Relaxed surfaces of ZrN2Hf2In2 (R-3m)

Miller indices refer to the conventional cell with roughly a = 3.2 Å, c = 37.6 Å. A slab's termination, or an adsorbate's site, needn't be the most stable one. Unless it was free, the lattice is the bulk crystal's, which may come from another functional.

A (0001) slab (2 Hf, 2 In, 2 N and 1 Zr atoms), relaxed in RPBE with the first 4 atoms held:
7
Lattice="3.3178 0 0 -1.6589 2.8733 0 0 0 25.0486" pbc="T T F"
In 0 0 6.156
Hf 0 1.916 8.697
N 1.659 0.958 9.877
Zr 0 0 11.274
N 0 1.916 12.616
Hf 1.659 0.958 13.828
In 0 0 16.362

A (0001) slab with H added as an adsorbate (1 H, 8 Hf, 8 In, 8 N and 4 Zr atoms), relaxed in RPBE with the first 16 atoms held:
29
Lattice="6.6357 0 0 -3.3178 5.7467 0 0 0 25.0486" pbc="T T F"
In 0 0 6.156
In 3.318 0 6.156
In -1.659 2.873 6.156
In 1.659 2.873 6.156
Hf 0 1.916 8.697
Hf 3.318 1.916 8.697
Hf -1.659 4.789 8.697
Hf 1.659 4.789 8.697
N 1.659 0.958 9.877
N 4.977 0.958 9.877
N 0 3.831 9.877
N 3.318 3.831 9.877
Zr 0 0 11.274
Zr 3.318 0 11.274
Zr -1.659 2.873 11.274
Zr 1.659 2.873 11.274
N 0.012 1.909 12.621
N 3.306 1.909 12.621
N -1.659 4.803 12.621
N 1.659 4.789 12.619
Hf 1.659 0.958 13.828
Hf 4.976 0.958 13.829
Hf -0.001 3.832 13.829
Hf 3.317 3.831 13.83
In 1.659 2.924 16.303
In 0.047 5.719 16.304
In 3.274 5.721 16.303
In 4.974 2.875 16.361
H 4.965 2.88 18.106

A (0001) slab with H added as an adsorbate (1 H, 8 Hf, 8 In, 8 N and 4 Zr atoms), relaxed in RPBE with the first 16 atoms held:
29
Lattice="6.6357 0 0 -3.3178 5.7467 0 0 0 25.0486" pbc="T T F"
In 0 0 6.156
In 3.318 0 6.156
In -1.659 2.873 6.156
In 1.659 2.873 6.156
Hf 0 1.916 8.697
Hf 3.318 1.916 8.697
Hf -1.659 4.789 8.697
Hf 1.659 4.789 8.697
N 1.659 0.958 9.877
N 4.977 0.958 9.877
N 0 3.831 9.877
N 3.318 3.831 9.877
Zr 0 0 11.274
Zr 3.318 0 11.274
Zr -1.659 2.873 11.274
Zr 1.659 2.873 11.274
N 0.013 1.923 12.613
N 3.32 1.901 12.629
N -1.668 4.784 12.633
N 1.647 4.798 12.629
Hf 1.653 0.941 13.833
Hf 4.992 0.967 13.808
Hf -0.018 3.835 13.833
Hf 3.281 3.81 13.814
In 3.489 0.099 16.32
In 1.611 2.846 16.338
In -1.641 2.948 16.389
In -3.244 5.725 16.389
H -2.295 4.422 17.622

A (0001) slab with H added as an adsorbate (1 H, 8 Hf, 8 In, 8 N and 4 Zr atoms), relaxed in RPBE with the first 16 atoms held:
29
Lattice="6.6357 0 0 -3.3178 5.7467 0 0 0 25.0486" pbc="T T F"
In 0 0 6.156
In 3.318 0 6.156
In -1.659 2.873 6.156
In 1.659 2.873 6.156
Hf 0 1.916 8.697
Hf 3.318 1.916 8.697
Hf -1.659 4.789 8.697
Hf 1.659 4.789 8.697
N 1.659 0.958 9.877
N 4.977 0.958 9.877
N 0 3.831 9.877
N 3.318 3.831 9.877
Zr 0 0 11.274
Zr 3.318 0 11.274
Zr -1.659 2.873 11.274
Zr 1.659 2.873 11.274
N 0 1.916 12.518
N 3.318 1.894 12.648
N -1.64 4.8 12.648
N 1.64 4.8 12.648
Hf 3.318 3.831 13.814
Hf 1.617 0.982 13.858
Hf 5.019 0.982 13.858
Hf 0 3.782 13.858
H 0 1.916 14.847
In 3.318 0 16.383
In 1.722 2.91 16.545
In 4.913 2.91 16.545
In 3.318 5.674 16.545

A (0001) slab (8 Hf, 8 In, 8 N and 4 Zr atoms), relaxed in RPBE with the first 16 atoms held:
28
Lattice="6.6357 0 0 -3.3178 5.7467 0 0 0 25.0486" pbc="T T F"
In 0 0 6.156
In 3.318 0 6.156
In -1.659 2.873 6.156
In 1.659 2.873 6.156
Hf 0 1.916 8.697
Hf 3.318 1.916 8.697
Hf -1.659 4.789 8.697
Hf 1.659 4.789 8.697
N 1.659 0.958 9.877
N 4.977 0.958 9.877
N 0 3.831 9.877
N 3.318 3.831 9.877
Zr 0 0 11.274
Zr 3.318 0 11.274
Zr -1.659 2.873 11.274
Zr 1.659 2.873 11.274
N 0.003 1.914 12.619
N 3.315 1.914 12.619
N -1.659 4.792 12.619
N 1.659 4.789 12.621
Hf 1.659 0.958 13.841
Hf 4.977 0.961 13.832
Hf -0.003 3.83 13.832
Hf 3.32 3.83 13.832
In -1.659 2.873 16.388
In 1.659 2.878 16.377
In 0.005 5.744 16.377
In 3.314 5.744 16.377
